Relaxed structures from a DFT study of interstitial O in a stack of amorphous ZrO2 between TiN(001) electrodes with 5.2 more O per nm²

They can include metastable forms and reference structures, such as a clean host or a free molecule. Learned potentials proposed many of the starting structures, and made any amorphous part.

A periodic cell (N65O117Ti65Zr52), relaxed in r2SCAN:
299
Lattice="10.79 0 0 0 10.79 0 -0.3467 -0.4592 28.3002" pbc="T T T"
Ti 4.989 5.857 0.024
Ti 2.453 7.539 0.046
Ti 6.644 8.288 0.027
N 10.347 0.432 0.087
N 7.886 2.087 0.091
N 1.244 2.96 0.127
N 5.405 3.76 0.132
N 9.563 4.573 0.137
N 2.888 5.468 0.098
N 7.061 6.247 0.133
N 0.41 7.163 0.084
N 8.719 8.734 0.131
N 6.212 10.389 0.102
N 3.729 1.274 0.212
N 4.539 7.906 0.235
N 2.084 9.543 0.242
Ti 4.142 9.952 0.153
N 8.298 0.025 2.137
N 5.805 1.685 2.147
N 9.956 2.51 2.12
N 3.302 3.361 2.127
N 0.816 5.022 2.136
Ti 10.373 0.423 2.152
N 1.64 0.86 2.163
Ti 3.688 1.297 2.225
Ti 7.902 2.106 2.171
Ti 1.221 2.914 2.19
Ti 5.403 3.768 2.206
N 7.472 4.173 2.159
Ti 9.549 4.59 2.169
Ti 2.867 5.413 2.214
N 4.973 5.834 2.167
Ti 7.079 6.242 2.216
N 9.129 6.669 2.156
Ti 0.378 7.115 2.184
N 2.466 7.498 2.169
Ti 4.552 7.889 2.246
N 6.642 8.324 2.172
Ti 8.75 8.76 2.167
N -0.013 9.166 2.212
N 4.139 9.986 2.227
Ti 6.245 10.403 2.224
Ti 2.012 9.59 2.252
Ti 8.291 0.016 4.276
N 10.356 0.441 4.293
Ti 1.624 0.852 4.347
N 3.713 1.277 4.313
Ti 5.808 1.687 4.273
N 7.872 2.096 4.27
Ti 9.936 2.51 4.262
N 1.223 2.937 4.305
Ti 3.301 3.356 4.306
N 5.383 3.766 4.289
Ti 7.473 4.18 4.302
N 9.533 4.593 4.295
Ti 0.801 5.02 4.299
N 2.884 5.427 4.308
Ti 4.974 5.848 4.292
N 7.051 6.253 4.326
Ti 9.122 6.673 4.294
N 0.394 7.087 4.323
Ti 2.456 7.504 4.322
N 4.553 7.915 4.347
Ti 6.645 8.328 4.275
N 8.702 8.741 4.317
Ti 4.135 9.987 4.312
N 6.215 10.402 4.319
Ti -0.028 9.156 4.356
N 2.051 9.577 4.352
Ti 10.326 0.483 6.442
Ti 3.724 1.285 6.386
N 5.775 1.692 6.394
Ti 7.869 2.071 6.379
N 9.932 2.509 6.37
Ti 1.19 2.946 6.4
N 3.29 3.357 6.446
Ti 5.374 3.77 6.359
N 7.453 4.174 6.413
Ti 9.541 4.556 6.449
Ti 2.875 5.443 6.401
N 4.973 5.838 6.428
N 6.634 8.327 6.394
Ti 2.075 9.566 6.432
Ti 6.201 10.376 6.435
N 8.265 0.019 6.452
N 1.633 0.868 6.46
N 0.808 5.007 6.46
Ti 7.074 6.294 6.458
N 9.107 6.662 6.452
Ti 0.339 7.047 6.463
N 2.471 7.504 6.471
Ti 4.612 7.92 6.487
Ti 8.656 8.746 6.492
N -0.018 9.157 6.466
N 4.126 9.995 6.47
N 7.767 2.107 8.327
N 10.357 0.478 8.416
N 5.375 3.762 8.426
N 9.535 4.485 8.433
N 3.716 1.304 8.452
N 2.896 5.441 8.467
N 7.066 6.158 8.502
N 0.339 7.063 8.524
N 4.551 7.904 8.468
N 8.759 8.791 8.466
N 6.131 10.445 8.481
Ti 1.6 0.927 8.638
N 1.195 2.935 8.596
Ti 7.466 4.09 8.577
Ti -0.06 9.146 8.644
N 2.064 9.589 8.591
Ti 3.336 3.358 8.672
Ti 4.99 5.773 8.734
Ti 2.554 7.472 8.718
Ti 5.727 1.761 8.794
Ti 0.81 5.007 8.788
Ti 4.147 10.113 8.761
Ti 8.159 0.041 8.867
Ti 9.024 6.654 9.04
Ti 9.809 2.432 9.165
Ti 6.596 8.414 9.531
O 8.737 1.153 10.245
O 7.67 3.82 10.425
O 1.56 0.857 10.486
O 3.355 3.247 10.532
O 5.056 5.664 10.496
O 7.918 7.46 10.527
O 2.616 7.674 10.541
O -0.021 9.313 10.474
O 7.451 9.926 10.501
O 5.824 1.929 10.594
O 1.137 4.958 10.585
O 9.454 5.791 10.622
O 3.993 10.294 10.619
O 10.274 2.852 10.873
O 5.488 8.245 10.909
Zr 2.039 9.65 11.083
Zr 1.461 2.922 11.335
Zr 7.412 5.523 11.576
Zr 7.727 2.05 11.852
Zr 9.058 9.291 11.865
Zr 4.019 6.708 12.066
Zr -0.083 5.688 12.238
Zr 4.614 2.725 12.254
O 10.206 7.669 12.448
Zr 5.548 9.753 12.369
O 8.875 0.387 12.585
O 6.39 3.831 12.593
O 2.679 1.883 12.691
O 7.332 8.717 12.709
O 6.156 0.958 12.845
O 5.972 6.356 12.769
O 3.817 8.651 12.78
O 3.78 4.631 12.917
O 1.875 6.7 12.906
O 1.163 9.927 12.853
O 1.023 4.068 13.019
O 8.816 5.136 13.015
O 8.494 2.581 13.66
O 4.078 -0.04 13.961
Zr 0.501 8.224 14.146
Zr 2.109 0.581 14.196
O 9.355 9.251 14.182
O 4.799 2.755 14.3
O 4.04 6.601 14.268
Zr 5.451 4.962 14.392
Zr 2.208 5.249 14.35
O 0.159 6.109 14.491
O 5.893 9.204 14.513
Zr 9.177 0.814 14.578
O 0.317 1.421 14.628
Zr 7.576 8.081 14.665
O 7.24 6.107 14.931
Zr 8.498 4.213 14.987
Zr 3.918 8.682 14.975
Zr 5.455 0.998 15.133
O 2.022 9.413 15.147
O 7.402 0.743 15.73
O 6.731 3.822 15.814
O 2.487 1.486 15.981
O 1.116 4.194 16.028
O 2.21 6.689 15.962
O 9.342 2.582 16.062
O -0.098 8.085 16.068
O 4.369 4.912 16.239
O 9.772 -0.019 16.472
O 9.214 5.402 16.546
O 4.544 10.268 16.515
Zr 0.611 2.326 16.632
O 4.714 7.692 16.6
Zr 0.323 6.131 16.708
O 7.459 8.237 16.703
O 4.907 1.965 16.828
Zr 3.476 6.337 17.549
Zr 5.53 3.682 17.633
Zr 0.104 9.416 17.611
Zr 8.452 1.026 17.652
O 1.146 0.415 17.797
Zr 5.719 9.026 17.841
Zr 3.339 0.957 17.897
Zr 8.138 6.545 17.89
O 10.051 7.413 18.276
O 1.499 5.906 18.421
O 6.994 -0.171 18.498
O 10.008 2.22 18.466
O 1.934 2.633 18.479
O 7.251 2.622 18.471
O 1.859 8.736 18.497
O 6.657 5.347 18.623
O 4.076 4.783 18.726
O 4.472 7.609 19.071
O 4.501 10.28 19.056
O 9.698 10.336 19.057
O 4.472 2.227 19.196
O 7.179 7.928 19.201
O 9.269 5.278 19.256
Zr 0.451 1.171 19.706
O 2.397 0.393 19.948
Zr 2.938 3.662 19.994
Zr 8.164 3.729 19.996
Zr 0.126 6.51 20.006
Zr 3.068 9.052 20.045
Zr 5.968 0.912 20.171
Zr 5.914 6.695 20.492
Zr 8.237 9.375 20.526
O 8.042 0.719 20.761
O 10.019 8.196 20.785
O 6.459 2.761 20.989
O 1.677 7.658 21.021
O 6.248 9.768 21.012
O 1.304 2.568 21.088
O 1.747 5.098 21.072
O 9.511 2.916 21.272
O 7.25 5.119 21.271
O 4.561 5.318 21.373
O 0.241 0.231 21.608
O 4.387 7.834 21.615
O 3.698 2.949 21.69
O 10.068 5.606 21.685
O 7.279 7.6 21.691
O 4.696 0.666 21.829
Zr 2.664 1.109 21.996
O 2.766 9.786 22.012
Zr 2.885 6.334 22.343
Zr 0.498 8.946 22.345
Zr 0.307 4.026 22.408
Zr 9.057 1.157 22.517
Zr 5.583 3.792 22.454
O 8.92 9.758 22.467
Zr 5.027 9.576 22.669
Zr 8.288 6.22 22.79
O 7.724 2.391 23.504
O 1.927 7.744 23.568
O 9.992 7.654 23.585
O 10.401 2.506 23.695
O 2.118 1.802 23.84
O 1.511 5.119 23.771
O 6.716 5.104 23.764
O 3.995 5.702 23.988
O 6.617 9.94 23.984
O 1.052 10.087 24.038
O 4.877 2.875 24.071
O 9.545 4.956 24.074
O 7.535 7.4 24.342
O 3.958 -0.198 24.374
O 9.429 0.296 24.439
O 4.639 8.239 24.402
Zr 8.59 9.199 24.5
Zr 8.611 3.343 24.947
Zr 5.707 6.535 24.936
Zr 0.458 1.059 24.987
Zr 2.466 9.019 25.038
Zr 3.781 1.762 25.164
Zr -0.271 6.453 25.316
Zr 2.707 5.187 25.568
Zr 5.628 9.822 25.791
O 9.932 8.301 26.043
O 1.949 7.113 26.197
O 9.791 2.191 26.297
O 3.149 3.38 26.343
O 7.194 3.657 26.342
O 0.669 4.785 26.313
O 7.727 10.095 26.334
O 5.299 1.021 26.413
O 1.998 1.19 26.353
O 4.593 5.634 26.443
O 8.923 5.924 26.409
O 6.146 7.896 26.494
O 0.797 9.997 26.524
O 3.729 9.42 26.614
Ti -0.276 8.84 27.77
Ti 1.393 0.35 27.975
Ti 7.112 3.703 28.105
Ti 7.93 10.331 28.135
Ti 9.632 2.078 28.162
Ti 2.928 2.893 28.225
Ti 0.488 4.553 28.157
Ti 8.784 6.218 28.177
Ti 5.448 1.257 28.291

A periodic cell (N65O117Ti65Zr52), relaxed in r2SCAN:
299
Lattice="10.79 0 0 0 10.79 0 -0.3467 -0.4592 28.3002" pbc="T T T"
Ti 5.016 5.863 0.02
Ti 2.479 7.542 0.031
Ti 6.671 8.291 0.022
N 10.375 0.435 0.08
N 7.911 2.089 0.085
N 1.272 2.96 0.121
N 5.431 3.764 0.131
N 9.591 4.575 0.132
N 2.914 5.474 0.097
N 7.086 6.251 0.127
N 0.434 7.168 0.081
N 8.747 8.738 0.12
N 6.236 10.394 0.094
N 3.75 1.28 0.204
N 4.565 7.91 0.227
N 2.112 9.545 0.242
Ti 4.167 9.954 0.152
N 8.328 0.03 2.13
Ti 10.405 0.426 2.143
N 5.833 1.69 2.143
N 9.986 2.513 2.115
N 3.331 3.364 2.13
N 0.846 5.024 2.13
N 9.159 6.673 2.146
N 1.671 0.864 2.165
Ti 3.716 1.299 2.216
Ti 7.933 2.109 2.165
Ti 1.248 2.917 2.188
Ti 5.435 3.77 2.205
N 7.5 4.176 2.152
Ti 9.578 4.594 2.163
Ti 2.896 5.42 2.211
N 5.002 5.838 2.163
Ti 7.108 6.246 2.211
Ti 0.409 7.12 2.181
N 2.495 7.503 2.165
Ti 4.581 7.895 2.24
N 6.671 8.33 2.164
Ti 8.779 8.764 2.165
N 0.018 9.171 2.206
Ti 2.043 9.596 2.246
N 4.169 9.992 2.218
Ti 6.273 10.411 2.213
Ti 8.326 0.03 4.27
N 10.393 0.449 4.288
Ti 1.664 0.859 4.349
N 3.747 1.279 4.323
Ti 5.833 1.689 4.271
N 7.903 2.103 4.264
Ti 9.975 2.511 4.257
N 1.258 2.941 4.307
Ti 3.335 3.354 4.304
N 5.413 3.769 4.287
Ti 7.501 4.181 4.295
N 9.567 4.595 4.287
Ti 0.84 5.02 4.293
N 2.917 5.431 4.303
Ti 5 5.849 4.289
N 7.082 6.258 4.311
Ti 9.157 6.674 4.283
N 0.428 7.092 4.311
Ti 2.49 7.513 4.319
N 4.587 7.922 4.334
Ti 6.679 8.339 4.265
N 8.736 8.746 4.298
Ti 4.172 9.997 4.29
N 6.249 10.408 4.312
Ti 0.008 9.17 4.353
N 2.089 9.583 4.353
N 8.308 0.031 6.438
Ti 10.368 0.487 6.447
Ti 3.765 1.256 6.436
N 5.81 1.698 6.399
Ti 7.909 2.087 6.373
N 9.971 2.518 6.368
Ti 1.233 2.954 6.41
Ti 5.395 3.768 6.357
N 7.482 4.183 6.404
Ti 9.58 4.565 6.438
Ti 2.909 5.454 6.393
N 5.001 5.846 6.418
Ti 7.104 6.288 6.427
N 9.145 6.659 6.423
Ti 0.381 7.048 6.429
N 6.666 8.336 6.411
Ti 8.693 8.747 6.435
Ti 2.14 9.581 6.449
N 4.17 9.994 6.433
Ti 6.22 10.392 6.446
N 1.674 0.871 6.473
N 3.325 3.36 6.451
N 0.846 5.011 6.454
N 2.501 7.511 6.466
Ti 4.632 7.95 6.454
N 0.022 9.161 6.461
N 7.804 2.142 8.316
N 10.375 0.472 8.405
N 5.401 3.773 8.435
N 9.568 4.517 8.433
N 4.578 7.894 8.428
N 8.791 8.716 8.41
N 3.76 1.302 8.475
N 2.932 5.451 8.469
N 7.096 6.189 8.462
N 0.393 7.069 8.517
N 6.193 10.473 8.458
Ti 1.679 0.914 8.645
N 1.241 2.951 8.605
Ti 7.463 4.108 8.57
Ti -0.047 9.117 8.609
N 2.13 9.598 8.629
Ti 3.376 3.388 8.688
Ti 5.011 5.838 8.711
Ti 2.542 7.494 8.711
Ti 8.305 0.132 8.849
Ti 5.744 1.752 8.768
Ti 0.884 5.037 8.803
Ti 9.086 6.6 9.01
Ti 4.391 9.871 9.142
Ti 9.879 2.529 9.162
Ti 6.856 8.422 9.244
O 8.81 1.301 10.247
O 7.773 9.94 10.345
O 7.634 3.884 10.423
O 1.475 0.897 10.49
O 5.059 5.828 10.488
O 7.817 7.448 10.517
O 2.643 7.725 10.549
O 5.518 8.866 10.495
O -0.068 9.294 10.453
O 5.863 1.894 10.583
O 3.389 3.258 10.552
O 1.196 5.022 10.607
O 9.458 5.839 10.618
O 10.301 3.012 10.869
O 3.84 10.482 10.871
Zr 1.926 9.684 11.085
Zr 1.478 2.954 11.341
Zr 7.331 5.578 11.569
Zr 7.717 2.089 11.829
Zr 9.04 9.301 11.882
Zr 3.877 6.611 12.097
Zr -0.125 5.669 12.248
Zr 4.603 2.664 12.269
Zr 5.445 9.818 12.368
O 10.157 7.654 12.473
O 8.839 0.41 12.578
O 6.313 3.854 12.568
O 7.24 8.775 12.633
O 2.633 1.89 12.714
O 5.879 6.403 12.755
O 3.883 8.552 12.783
O 6.108 0.982 12.864
O 3.707 4.601 12.931
O 1.812 6.69 12.935
O 1.075 9.916 12.866
O 0.978 4.064 13.039
O 8.756 5.148 12.993
O 8.44 2.602 13.659
O 4.022 -0.06 13.95
Zr 2.059 0.575 14.203
Zr 0.447 8.2 14.165
O 9.272 9.242 14.195
O 4.766 2.744 14.313
O 3.963 6.55 14.3
Zr 5.397 4.953 14.397
Zr 2.143 5.209 14.399
O 0.101 6.083 14.515
O 5.859 9.242 14.546
Zr 9.123 0.833 14.575
O 0.271 1.42 14.627
Zr 7.503 8.091 14.622
O 7.182 6.102 14.886
Zr 8.453 4.239 14.979
Zr 3.887 8.658 14.966
Zr 5.409 0.977 15.148
O 1.992 9.386 15.126
O 7.359 0.753 15.737
O 6.689 3.84 15.822
O 2.446 1.475 15.98
O 2.151 6.677 15.984
O 9.298 2.592 16.057
O 1.074 4.182 16.053
O -0.141 8.084 16.082
O 4.317 4.893 16.253
O 9.746 -0.002 16.47
O 9.158 5.417 16.544
O 4.487 10.265 16.52
Zr 0.558 2.305 16.638
O 4.673 7.684 16.596
Zr 0.274 6.127 16.734
O 7.415 8.209 16.677
O 4.874 1.961 16.834
Zr 5.498 3.681 17.64
Zr 3.437 6.331 17.558
Zr 0.066 9.42 17.621
Zr 8.414 1.029 17.651
O 1.114 0.414 17.804
Zr 5.686 9.022 17.834
Zr 3.306 0.954 17.904
Zr 8.101 6.558 17.894
O 10.017 7.415 18.286
O 1.466 5.9 18.437
O 6.954 -0.167 18.483
O 9.978 2.217 18.462
O 1.903 2.629 18.488
O 7.226 2.628 18.468
O 1.819 8.734 18.507
O 6.623 5.359 18.631
O 4.051 4.788 18.741
O 4.443 7.607 19.067
O 4.472 10.274 19.058
O 9.659 10.333 19.055
O 4.446 2.226 19.198
O 9.252 5.273 19.248
O 7.148 7.944 19.193
Zr 0.427 1.184 19.717
O 2.371 0.394 19.95
Zr 2.916 3.657 20.001
Zr 8.154 3.725 19.994
Zr 0.103 6.511 20.014
Zr 3.042 9.05 20.046
Zr 5.945 0.908 20.17
Zr 5.891 6.685 20.487
Zr 8.217 9.373 20.528
O 8.021 0.715 20.756
O 10.002 8.198 20.788
O 6.444 2.755 20.984
O 1.658 7.653 21.03
O 6.231 9.768 21.013
O 1.292 2.568 21.097
O 1.739 5.097 21.087
O 9.507 2.902 21.258
O 7.239 5.11 21.27
O 4.553 5.321 21.388
O 0.215 0.234 21.606
O 4.367 7.836 21.611
O 3.688 2.948 21.692
O 10.049 5.596 21.68
O 7.26 7.592 21.681
O 4.679 0.663 21.83
Zr 2.652 1.109 22.001
O 2.742 9.785 22.008
Zr 0.488 8.947 22.347
Zr 0.299 4.029 22.414
Zr 2.874 6.339 22.354
Zr 9.04 1.153 22.511
Zr 5.578 3.788 22.453
O 8.903 9.755 22.467
Zr 5.016 9.572 22.669
Zr 8.275 6.218 22.785
O 7.712 2.397 23.496
O 9.987 7.65 23.574
O 1.915 7.752 23.581
O 10.39 2.505 23.686
O 2.112 1.817 23.838
O 1.493 5.131 23.782
O 6.709 5.106 23.763
O 3.984 5.704 23.994
O 6.613 9.942 23.978
O 1.041 10.096 24.032
O 4.869 2.879 24.072
O 9.54 4.952 24.066
O 7.532 7.402 24.334
O 3.948 -0.199 24.367
O 9.419 0.3 24.433
O 4.642 8.239 24.398
Zr 8.591 9.194 24.498
Zr 8.608 3.34 24.942
Zr 5.705 6.538 24.933
Zr 0.451 1.065 24.976
Zr 2.455 9.032 25.049
Zr 3.781 1.758 25.166
Zr -0.257 6.445 25.298
Zr 2.716 5.177 25.578
Zr 5.636 9.821 25.786
O 9.947 8.292 26.031
O 1.973 7.111 26.207
O 2 1.162 26.329
O 9.802 2.196 26.291
O 7.204 3.658 26.341
O 0.683 4.786 26.315
O 7.739 10.094 26.326
O 5.313 1.024 26.404
O 3.154 3.366 26.354
O 4.608 5.625 26.441
O 8.943 5.921 26.402
O 6.158 7.897 26.488
O 0.818 9.969 26.52
O 3.742 9.424 26.609
Ti -0.259 8.827 27.764
Ti 1.416 0.346 27.962
Ti 7.135 3.707 28.106
Ti 7.955 10.332 28.127
Ti 9.658 2.081 28.159
Ti 2.959 2.904 28.248
Ti 0.51 4.555 28.159
Ti 8.808 6.222 28.17
Ti 5.476 1.261 28.28

A periodic cell (N65O117Ti65Zr52), relaxed in r2SCAN:
299
Lattice="10.79 0 0 0 10.79 0 -0.3467 -0.4592 28.3002" pbc="T T T"
Ti 5.01 5.816 0.013
Ti 2.473 7.492 0.036
Ti 6.667 8.243 0.024
N 10.374 0.385 0.082
N 7.909 2.04 0.097
N 1.265 2.908 0.124
N 5.423 3.713 0.129
N 9.586 4.524 0.134
N 2.904 5.425 0.096
N 7.08 6.199 0.115
N 0.425 7.117 0.076
N 8.744 8.687 0.116
N 6.233 10.346 0.095
N 3.744 1.226 0.21
N 4.556 7.859 0.223
N 2.105 9.496 0.245
Ti 4.161 9.901 0.158
N 8.325 -0.024 2.135
N 5.828 1.636 2.144
N 9.981 2.459 2.134
N 3.323 3.309 2.13
N 0.838 4.971 2.136
N 9.151 6.618 2.137
Ti 10.398 0.373 2.153
N 1.664 0.811 2.177
Ti 3.711 1.249 2.22
Ti 7.929 2.059 2.178
Ti 1.242 2.862 2.196
Ti 5.423 3.714 2.201
N 7.494 4.12 2.152
Ti 9.573 4.544 2.171
Ti 2.884 5.362 2.209
N 4.991 5.782 2.155
Ti 7.098 6.184 2.204
Ti 0.403 7.066 2.174
N 2.484 7.45 2.166
Ti 4.568 7.838 2.238
N 6.663 8.274 2.161
Ti 8.776 8.704 2.167
N 0.01 9.119 2.204
N 4.162 9.938 2.223
Ti 6.273 10.359 2.215
Ti 2.032 9.547 2.253
Ti 8.318 -0.025 4.28
N 10.387 0.389 4.306
N 3.744 1.22 4.336
Ti 5.831 1.626 4.263
N 7.901 2.044 4.289
Ti 9.977 2.456 4.297
N 1.252 2.883 4.316
Ti 3.318 3.295 4.305
N 5.405 3.706 4.294
Ti 7.497 4.114 4.296
N 9.558 4.539 4.294
Ti 0.826 4.964 4.305
N 2.903 5.371 4.305
Ti 4.979 5.788 4.279
N 7.068 6.192 4.287
Ti 9.15 6.618 4.274
N 0.414 7.043 4.322
Ti 2.475 7.455 4.322
N 4.573 7.86 4.326
Ti 6.663 8.276 4.261
N 8.726 8.689 4.3
Ti -0.005 9.113 4.338
Ti 4.162 9.938 4.294
N 6.244 10.348 4.302
Ti 1.661 0.802 4.362
N 2.077 9.527 4.365
N 5.832 1.632 6.389
Ti 7.885 2.035 6.396
N 9.97 2.467 6.428
Ti 1.254 2.866 6.419
Ti 5.39 3.675 6.384
N 7.477 4.103 6.417
Ti 9.563 4.555 6.42
Ti 2.89 5.386 6.405
N 4.971 5.768 6.394
Ti 7.068 6.189 6.381
N 9.125 6.602 6.396
Ti 4.607 7.88 6.431
N 6.642 8.258 6.414
N 4.168 9.93 6.45
Ti 6.229 10.349 6.416
N 8.302 -0.029 6.455
Ti 10.36 0.367 6.466
N 1.685 0.807 6.487
Ti 3.802 1.201 6.469
N 3.321 3.291 6.463
N 0.829 4.96 6.457
Ti 0.36 7.056 6.484
N 2.484 7.456 6.472
Ti 8.694 8.662 6.45
N -0.007 9.112 6.5
Ti 2.101 9.537 6.465
N 10.416 0.433 8.423
N 5.387 3.682 8.45
N 7.015 6.079 8.358
N 4.577 7.813 8.401
N 8.663 8.548 8.407
N 6.232 10.365 8.4
N 3.817 1.25 8.508
N 7.898 2.075 8.451
N 9.544 4.558 8.456
N 2.877 5.384 8.459
N 0.389 7.032 8.518
N 1.239 2.875 8.569
Ti 7.464 4.092 8.63
N 2.154 9.559 8.645
Ti 1.701 0.774 8.692
Ti 3.35 3.279 8.72
Ti 0.835 5.019 8.743
Ti 4.941 5.71 8.732
Ti 2.51 7.481 8.671
Ti 9.985 2.505 8.816
Ti 8.146 0.067 8.876
Ti 8.996 6.549 9.046
Ti 6.651 8.122 8.976
Ti 10.528 9.192 8.963
Ti 4.419 9.872 9.041
Ti 5.856 1.684 9.103
O 9.154 10.076 10.194
O 7.144 0.683 10.439
O 7.489 7.238 10.351
O 5.639 8.887 10.375
O 1.512 0.767 10.54
O 7.623 4.084 10.486
O 4.844 5.734 10.471
O 2.733 7.679 10.517
O 10.042 2.544 10.603
O 3.142 3.267 10.58
O 0.926 4.851 10.579
O 0.333 8.872 10.691
O 5.624 2.443 10.767
O 9.495 6.192 10.755
O 4.026 10.568 10.766
Zr 2.208 9.614 11.224
Zr 1.272 2.841 11.309
Zr 7.607 2.272 11.841
Zr 7.433 5.713 11.802
Zr 3.868 6.731 12.062
Zr 9.569 9.636 12.101
Zr 5.684 9.926 12.177
Zr 4.433 2.849 12.34
Zr -0.047 5.751 12.295
O 7.593 9.075 12.392
O 9.085 0.801 12.501
O 5.814 6.693 12.593
O 3.801 8.785 12.619
O 2.569 1.903 12.717
O 6.316 4.108 12.67
O 6.097 1.086 12.867
O 9.042 4.792 12.867
O 1.003 9.913 12.921
O 1.043 4.071 12.995
O 3.706 4.745 12.97
O 1.795 6.765 12.973
O 9.936 7.693 12.969
O 8.039 2.603 13.845
O 4.056 0.079 13.998
O 5.997 9.237 14.249
Zr 2.065 0.611 14.256
Zr 5.432 5.172 14.347
O 7.474 6.206 14.266
O 4.01 6.764 14.262
Zr 0.696 8.115 14.284
O 9.255 9.692 14.313
O 4.794 2.913 14.353
Zr 7.762 8.269 14.418
Zr 2.178 5.153 14.489
Zr 9.126 1.013 14.597
O 0.312 1.548 14.614
O 0.137 5.949 14.563
Zr 8.526 4.334 14.875
Zr 4.062 8.823 14.877
Zr 5.478 1.127 15.096
O 2.11 9.443 15.156
O 7.383 0.832 15.841
O 6.679 4.299 15.861
O 2.053 6.765 15.907
O 2.458 1.51 16.023
O 9.362 2.782 16.01
O 1.14 4.198 16.131
O 4.149 4.991 16.119
O -0.187 8.128 16.055
O 4.736 10.318 16.41
O 9.846 0.229 16.526
O 9.079 5.573 16.466
O 7.383 8.127 16.504
O 4.623 7.775 16.57
Zr 0.54 2.301 16.673
Zr 0.225 6.116 16.74
O 4.903 2.075 16.833
Zr 3.379 6.426 17.504
Zr 5.513 3.823 17.561
Zr 0.061 9.49 17.617
Zr 8.389 1.084 17.699
Zr 5.694 9.075 17.797
O 1.145 0.467 17.858
Zr 3.317 1.082 17.944
Zr 8.091 6.642 17.877
O 9.996 7.484 18.279
O 7.237 2.743 18.428
O 1.456 5.982 18.412
O 6.958 -0.123 18.521
O 9.98 2.276 18.485
O 1.931 2.679 18.532
O 1.793 8.778 18.497
O 4.023 4.846 18.637
O 6.595 5.463 18.661
O 4.424 7.656 19.043
O 4.445 10.326 18.986
O 9.645 10.362 19.044
O 7.138 8.033 19.134
O 4.459 2.285 19.239
O 9.28 5.294 19.177
Zr 0.441 1.255 19.75
O 2.386 0.442 19.978
Zr 2.974 3.735 20.031
Zr 8.177 3.777 19.986
Zr 0.096 6.569 20
Zr 3.04 9.095 20.027
Zr 5.934 0.945 20.2
Zr 5.886 6.713 20.441
Zr 8.203 9.412 20.524
O 8.013 0.745 20.764
O 10 8.242 20.782
O 6.464 2.781 20.997
O 1.656 7.701 21.014
O 6.199 9.787 21.005
O 1.326 2.62 21.118
O 1.74 5.147 21.083
O 9.525 2.916 21.245
O 7.241 5.138 21.259
O 4.538 5.321 21.299
O 0.214 0.27 21.608
O 10.033 5.62 21.637
O 7.285 7.613 21.618
O 4.367 7.841 21.605
O 3.703 2.989 21.726
O 4.692 0.7 21.86
Zr 2.669 1.142 22.016
O 2.768 9.813 21.998
Zr 2.883 6.378 22.344
Zr 0.489 8.975 22.346
Zr 0.292 4.066 22.408
Zr 9.045 1.177 22.523
Zr 5.58 3.812 22.458
O 8.89 9.782 22.464
Zr 5.001 9.579 22.677
Zr 8.274 6.247 22.767
O 7.738 2.422 23.517
O 9.993 7.67 23.563
O 1.923 7.78 23.569
O 10.408 2.526 23.689
O 6.718 5.119 23.752
O 1.474 5.166 23.782
O 2.131 1.836 23.855
O 9.549 4.967 24.022
O 3.993 5.672 23.955
O 6.606 9.948 23.981
O 1.052 10.122 24.022
O 4.902 2.868 24.076
O 7.523 7.419 24.307
O 3.94 -0.215 24.379
O 9.437 0.304 24.432
O 4.651 8.22 24.386
Zr 8.591 9.204 24.498
Zr 5.701 6.529 24.927
Zr 0.461 1.083 24.977
Zr 8.628 3.372 24.961
Zr 2.432 9.04 25.072
Zr 3.808 1.751 25.173
Zr -0.246 6.429 25.286
Zr 2.713 5.151 25.563
Zr 5.636 9.792 25.792
O 9.934 8.255 26.032
O 1.955 7.075 26.19
O 2.014 1.115 26.33
O 9.804 2.182 26.294
O 3.142 3.34 26.349
O 7.196 3.616 26.343
O 0.681 4.745 26.303
O 7.741 10.063 26.328
O 5.315 0.987 26.413
O 4.595 5.599 26.424
O 8.95 5.85 26.379
O 6.16 7.863 26.487
O 0.826 9.917 26.515
O 3.745 9.38 26.611
Ti -0.265 8.778 27.769
Ti 1.415 0.295 27.961
Ti 7.128 3.654 28.109
Ti 0.503 4.507 28.147
Ti 7.954 10.284 28.135
Ti 9.655 2.036 28.158
Ti 8.802 6.169 28.157
Ti 5.47 1.208 28.295
Ti 2.948 2.857 28.25
